Relaxed structures: PbTiO3/NaTa0.5Sb0.5O3 on NaTa0.5Sb0.5O3(001)

Each layer is strained to the substrate's lattice, and an alloy is one ordered cell. In a superlattice, the layers' middles were held while the interfaces relaxed.

Bulk PbTiO3, strained in its (001) plane, started from a⁻a⁻c⁺ tilts (PbTiO3), relaxed in r2SCAN:
{"group": "Pnma", "cell": {"a": 5.458, "b": 8.017, "c": 5.458}, "sites": [["O", "4c", 0, 0.25, 0.0012], ["O", "8d", 0.2288, 0.0005, 0.7288], ["Pb", "4c", 0.0001, 0.75, 0.5001], ["Ti", "4a", 0, 0, 0]]}

Bulk PbTiO3, strained in its (001) plane, started from a⁻a⁻c⁻ tilts (PbTiO3), relaxed in r2SCAN:
{"group": "C2/c", "cell": {"a": 9.701, "b": 5.458, "c": 5.458, "beta": 124.24}, "sites": [["O", "4e", 0, 0.2502, 0.25], ["O", "8f", 0.2499, 0.0261, 0.2238], ["Pb", "4e", 0, 0.2501, 0.75], ["Ti", "4d", 0.25, 0.25, 0.5]]}

Bulk NaTa0.5Sb0.5O3, strained in its (001) plane, started from a⁻a⁻c⁻ tilts (NaTa0.5Sb0.5O3), relaxed in r2SCAN:
{"group": "P-1", "cell": {"a": 5.458, "b": 5.458, "c": 5.461, "alpha": 119.59, "beta": 119.98, "gamma": 90.0}, "sites": [["Na", "2i", 0.2468, 0.7506, 0.5005], ["O", "2i", 0.1868, 0.2504, 0.5006], ["O", "2i", 0.2418, 0.7407, 0.0632], ["O", "2i", 0.3218, 0.2406, 0.0619], ["Sb", "1e", 0.5, 0.5, 0], ["Ta", "1a", 0, 0, 0]]}

A superlattice of the two layers (11 Na, 72 O, 13 Pb, 5 Sb, 6 Ta and 13 Ti atoms), relaxed in r2SCAN:
120
Lattice="5.458 0 0 0 5.458 0 -0.0018 -0.0001 47.3368" pbc="T T T"
Ta 5.452 5.406 0.039
O 3.911 1.203 0.141
Ti 2.682 2.67 0.097
O 4.27 3.906 0.155
Na 5.435 2.593 1.892
O 2.416 2.777 1.938
Na 2.733 5.318 1.886
O 0.342 0.079 1.956
O 3.854 1.119 3.602
O 4.326 3.856 3.598
Ta 2.73 2.721 3.878
Sb 5.447 5.452 3.886
O 1.132 1.578 4.148
O 1.58 4.306 4.142
Na 2.704 0.142 5.803
O 3.122 2.646 5.813
Na 0.019 2.872 5.803
O 5.061 5.368 5.807
O 1.147 1.582 7.448
O 1.586 4.309 7.455
Ta -0.001 0 7.735
Sb 2.728 2.729 7.735
O 3.871 1.149 8.015
O 4.31 3.876 8.021
O 0.391 0.081 9.671
Na 5.436 2.583 9.671
O 2.337 2.81 9.666
Na 2.75 5.312 9.666
O 3.876 1.147 11.316
O 4.315 3.878 11.322
Sb -0.001 0 11.602
Ta 2.728 2.729 11.602
O 1.141 1.58 11.883
O 1.58 4.311 11.889
Na 2.706 0.146 13.539
O 3.119 2.648 13.539
Na 0.02 2.875 13.533
O 5.065 5.377 13.534
O 1.139 1.583 15.178
O 1.588 4.313 15.214
Ta 5.447 0.004 15.466
Sb 2.728 2.726 15.464
O 3.853 1.132 15.721
O 4.318 3.864 15.75
O 0.335 0.115 17.406
Na 5.454 2.606 17.411
O 2.369 2.763 17.391
Na 2.726 5.325 17.388
O 3.845 1.126 19.129
O 4.312 3.877 19.097
Sb -0.001 0.007 19.342
Ta 2.717 2.734 19.34
O 1.598 4.341 19.472
O 1.099 1.622 19.597
O 2.947 2.74 21.299
O 5.24 5.357 21.3
Pb 2.755 0.067 21.494
Na 0.017 2.833 21.494
O 1.252 1.437 23.173
Ti 0.038 0.07 23.307
Ti 2.782 2.801 23.299
O 1.408 4.137 23.252
O 3.963 1.24 23.378
O 4.146 4.006 23.405
Pb 2.812 0.113 25.323
O 2.62 2.662 25.305
Pb 0.084 2.845 25.277
O 0.05 5.441 25.291
Ti 0.045 0.058 27.302
O 1.467 1.221 27.347
O 4.164 1.421 27.272
Ti 2.754 2.788 27.294
O 1.215 3.935 27.316
O 3.976 4.17 27.266
Pb 2.774 0.059 29.306
O 2.728 2.708 29.302
Pb 0.031 2.79 29.296
O 5.422 5.422 29.301
Ti 5.456 0 31.296
O 3.949 1.222 31.297
O 1.22 1.507 31.296
Ti 2.727 2.729 31.296
O 4.234 3.951 31.297
O 1.505 4.236 31.296
O -0.001 0 33.301
Pb 2.727 0 33.301
Pb -0.001 2.729 33.301
O 2.726 2.729 33.301
Ti -0.002 0 35.306
O 1.505 1.222 35.307
O 4.234 1.507 35.306
Ti 2.727 2.729 35.306
O 1.22 3.951 35.307
O 3.949 4.236 35.306
Pb 2.728 0 37.311
O 5.455 0 37.311
O 2.728 2.729 37.311
Pb 5.456 2.729 37.311
O 3.974 1.273 39.334
O 1.21 1.544 39.29
Ti 2.716 2.678 39.336
O 4.22 4.006 39.329
O 1.513 4.28 39.287
Ti 0.003 5.409 39.284
O 0.061 0.055 41.315
Pb 5.455 2.62 41.302
O 2.673 2.798 41.291
Pb 2.71 5.336 41.301
O 4.001 4.23 43.245
O 4.199 1.5 43.252
Ti 5.439 5.401 43.259
O 1.42 1.344 43.372
Ti 2.732 2.667 43.374
O 1.306 4.081 43.371
O 5.325 0.03 45.344
Pb 5.434 2.653 45.269
O 2.867 2.784 45.289
Pb 2.712 5.365 45.274
O 1.187 1.568 47.161
O 1.574 4.281 47.176
